Relaxed crystal structures

Ni4GaGe3 (P21/m), relaxed in r2SCAN:
{"group": "P2_1/m", "cell": {"a": 5.394, "b": 3.336, "c": 11.754, "beta": 90.15}, "sites": [["Ni", "2e", 0.0128, 0.25, 0.153], ["Ni", "2e", -0.0031, 0.25, 0.6532], ["Ni", "2e", 0.5028, 0.25, 0.0935], ["Ni", "2e", 0.5095, 0.25, 0.5937], ["Ge", "2e", 0.1903, 0.25, 0.957], ["Ge", "2e", 0.1919, 0.25, 0.4615], ["Ga", "2e", 0.6949, 0.25, 0.291], ["Ge", "2e", 0.6811, 0.25, 0.7878]]}

Ni3Sb5 (Cmc21), relaxed in r2SCAN:
{"group": "Cmc2_1", "cell": {"a": 3.886, "b": 32.481, "c": 5.123}, "sites": [["Ni", "4a", 0, 0.0064, 0.99], ["Ni", "4a", 0, 0.6045, 0.5081], ["Ni", "4a", 0, 0.2011, 0.0091], ["Sb", "4a", 0, 0.5338, 0.7183], ["Sb", "4a", 0, 0.0733, 0.2418], ["Sb", "4a", 0, 0.1307, 0.7887], ["Sb", "4a", 0, 0.6739, 0.2895], ["Sb", "4a", 0, 0.7285, 0.7302]]}

Ni4InSn3 (Pmmn), relaxed in r2SCAN:
{"group": "Pmmn", "origin": 2, "cell": {"a": 3.947, "b": 5.043, "c": 13.725}, "sites": [["Ni", "4e", 0.25, 0.0027, 0.1236], ["Ni", "4e", 0.25, 0.5034, 0.6225], ["In", "2a", 0.25, 0.25, 0.7902], ["Sn", "2a", 0.25, 0.25, 0.2907], ["Sn", "2b", 0.25, 0.75, 0.456], ["Sn", "2b", 0.25, 0.75, 0.9599]]}

Ni3As5 (Cmc21), relaxed in r2SCAN:
{"group": "Cmc2_1", "cell": {"a": 3.513, "b": 30.124, "c": 4.78}, "sites": [["Ni", "4a", 0, 0.0121, 0.99], ["Ni", "4a", 0, 0.6065, 0.4997], ["Ni", "4a", 0, 0.2021, -0.0006], ["As", "4a", 0, 0.5339, 0.6934], ["As", "4a", 0, 0.08, 0.2074], ["As", "4a", 0, 0.1307, 0.7988], ["As", "4a", 0, 0.6771, 0.2965], ["As", "4a", 0, 0.7268, 0.7017]]}

Ni8Sb11Te5 (R3), relaxed in r2SCAN:
{"group": "R3", "cell": {"a": 8.923, "c": 21.845}, "sites": [["Ni", "3a", 0, 0, 0], ["Ni", "3a", 0, 0, 0.4992], ["Ni", "9b", 0.8322, 0.6669, 0.1656], ["Ni", "9b", 0.8327, 0.6649, 0.6657], ["Te", "3a", 0, 0, 0.1832], ["Te", "3a", 0, 0, 0.6838], ["Te", "9b", 0.079, 0.6591, 0.1045], ["Sb", "9b", 0.0811, 0.6578, 0.6043], ["Sb", "3a", 0, 0, 0.3141], ["Sb", "3a", 0, 0, 0.8168], ["Sb", "9b", 0.9208, 0.341, 0.8947], ["Sb", "9b", 0.9195, 0.3404, 0.3927]]}

Ni8Zn3In3Sn10 (R3m), relaxed in r2SCAN:
{"group": "R3m", "cell": {"a": 8.576, "c": 21.094}, "sites": [["Ni", "3a", 0, 0, 0], ["Ni", "3a", 0, 0, 0.5021], ["Ni", "9b", 0.4987, 0.5013, 1.0009], ["Ni", "9b", 0.5, 0.5, 0.5022], ["Sn", "3a", 0, 0, 0.1323], ["Sn", "3a", 0, 0, 0.6226], ["Sn", "9b", 0.4969, 0.5031, 0.1305], ["Sn", "9b", 0.5041, 0.4959, 0.6232], ["Sn", "3a", 0, 0, 0.8768], ["Sn", "3a", 0, 0, 0.3773], ["Zn", "9b", 0.5003, 0.4997, 0.8769], ["In", "9b", 0.5003, 0.4997, 0.3769]]}

Ni8Zn3Ga3Sn10 (R3m), relaxed in r2SCAN:
{"group": "R3m", "cell": {"a": 8.47, "c": 20.655}, "sites": [["Ni", "3a", 0, 0, 0.002], ["Ni", "3a", 0, 0, 0.4943], ["Ni", "9b", 0.4996, 0.5004, -0.0036], ["Ni", "9b", 0.4984, 0.5016, 0.5004], ["Sn", "3a", 0, 0, 0.1332], ["Sn", "9b", 0.4975, 0.5025, 0.1275], ["Sn", "3a", 0, 0, 0.3672], ["Sn", "9b", 0.5022, 0.4978, 0.3703], ["Sn", "3a", 0, 0, 0.8809], ["Zn", "9b", 0.4974, 0.5026, 0.8753], ["Sn", "3a", 0, 0, 0.6152], ["Ga", "9b", 0.5078, 0.4922, 0.6183]]}

Ni3ZnGa3Sn (R-3m), relaxed in r2SCAN:
{"group": "R-3m", "cell": {"a": 4.073, "c": 49.86}, "sites": [["Ga", "6c", 0, 0, 0.3475], ["Ni", "6c", 0, 0, 0.7006], ["Zn", "6c", 0, 0, 0.0479], ["Ni", "6c", 0, 0, 0.3957], ["Ga", "6c", 0, 0, 0.7483], ["Ga", "6c", 0, 0, 0.4439], ["Ni", "6c", 0, 0, 0.7965], ["Sn", "6c", 0, 0, 0.1475]]}

Ni3ZnGa3Ge (R-3m), relaxed in OFR2:
{"group": "R-3m", "cell": {"a": 3.992, "c": 48.257}, "sites": [["Ga", "6c", 0, 0, 0.3482], ["Ni", "6c", 0, 0, 0.7016], ["Zn", "6c", 0, 0, 0.0497], ["Ni", "6c", 0, 0, 0.3985], ["Ga", "6c", 0, 0, 0.7513], ["Ga", "6c", 0, 0, 0.4486], ["Ni", "6c", 0, 0, 0.8017], ["Ge", "6c", 0, 0, 0.1482]]}

Ni8Zn3Ga3Sn10 (R3m), relaxed in OFR2:
{"group": "R3m", "cell": {"a": 4.203, "c": 82.449}, "sites": [["Ni", "3a", 0, 0, 0], ["Ni", "3a", 0, 0, 0.3756], ["Ni", "3a", 0, 0, 0.749], ["Ni", "3a", 0, 0, 0.1247], ["Ni", "3a", 0, 0, 0.4981], ["Ni", "3a", 0, 0, 0.8747], ["Ni", "3a", 0, 0, 0.251], ["Ni", "3a", 0, 0, 0.6244], ["Zn", "3a", 0, 0, 0.0316], ["Zn", "3a", 0, 0, 0.8425], ["Zn", "3a", 0, 0, 0.9684], ["Ga", "3a", 0, 0, 0.4054], ["Ga", "3a", 0, 0, 0.4684], ["Ga", "3a", 0, 0, 0.5946], ["Sn", "3a", 0, 0, 0.6549], ["Sn", "3a", 0, 0, 0.3451], ["Sn", "3a", 0, 0, 0.7176], ["Sn", "3a", 0, 0, 0.092], ["Sn", "3a", 0, 0, 0.7817], ["Sn", "3a", 0, 0, 0.156], ["Sn", "3a", 0, 0, 0.5285], ["Sn", "3a", 0, 0, 0.2186], ["Sn", "3a", 0, 0, 0.9079], ["Sn", "3a", 0, 0, 0.2824]]}

Ni8Zn3Ga3Sn10 (R3m), relaxed in r2SCAN:
{"group": "R3m", "cell": {"a": 4.217, "c": 82.98}, "sites": [["Ni", "3a", 0, 0, 0.6886], ["Ni", "3a", 0, 0, 0.0651], ["Ni", "3a", 0, 0, 0.4378], ["Ni", "3a", 0, 0, 0.8127], ["Ni", "3a", 0, 0, 0.1862], ["Ni", "3a", 0, 0, 0.5618], ["Ni", "3a", 0, 0, 0.9351], ["Ni", "3a", 0, 0, 0.3116], ["Zn", "3a", 0, 0, 0.7207], ["Zn", "3a", 0, 0, 0.4688], ["Zn", "3a", 0, 0, 0.2795], ["Ga", "3a", 0, 0, 0.0951], ["Ga", "3a", 0, 0, 0.8424], ["Ga", "3a", 0, 0, 0.9055], ["Sn", "3a", 0, 0, 0.3445], ["Sn", "3a", 0, 0, 0.0347], ["Sn", "3a", 0, 0, 0.407], ["Sn", "3a", 0, 0, 0.782], ["Sn", "3a", 0, 0, 0.1549], ["Sn", "3a", 0, 0, 0.5291], ["Sn", "3a", 0, 0, 0.2188], ["Sn", "3a", 0, 0, 0.593], ["Sn", "3a", 0, 0, 0.9655], ["Sn", "3a", 0, 0, 0.6557]]}

Ni8Zn3Ga3Sn10 (P2), relaxed in r2SCAN:
{"group": "P2", "cell": {"a": 6.064, "b": 6.067, "c": 11.344, "beta": 90.32}, "sites": [["Ni", "2e", 0.2511, 0, 0.3703], ["Ni", "2e", 0.2523, 0.4958, 0.6283], ["Ni", "2e", 0.2517, 0.9969, 0.1309], ["Ni", "2e", 0.2526, 0.4932, 0.8694], ["Zn", "1a", 0, 0.2479, 0], ["Zn", "1b", 0, 0.7576, 0.5], ["Zn", "1c", 0.5, 0.7457, 0], ["Ga", "1b", 0, 0.2435, 0.5], ["Ga", "1c", 0.5, 0.237, 0], ["Ga", "1d", 0.5, 0.7472, 0.5], ["Sn", "1a", 0, 0.7425, 0], ["Sn", "1d", 0.5, 0.247, 0.5], ["Sn", "2e", 0.0795, 0.6664, 0.263], ["Sn", "2e", 0.0813, 0.1663, 0.7534], ["Sn", "2e", 0.4138, 0.3325, 0.2404], ["Sn", "2e", 0.4193, 0.8263, 0.7526]]}
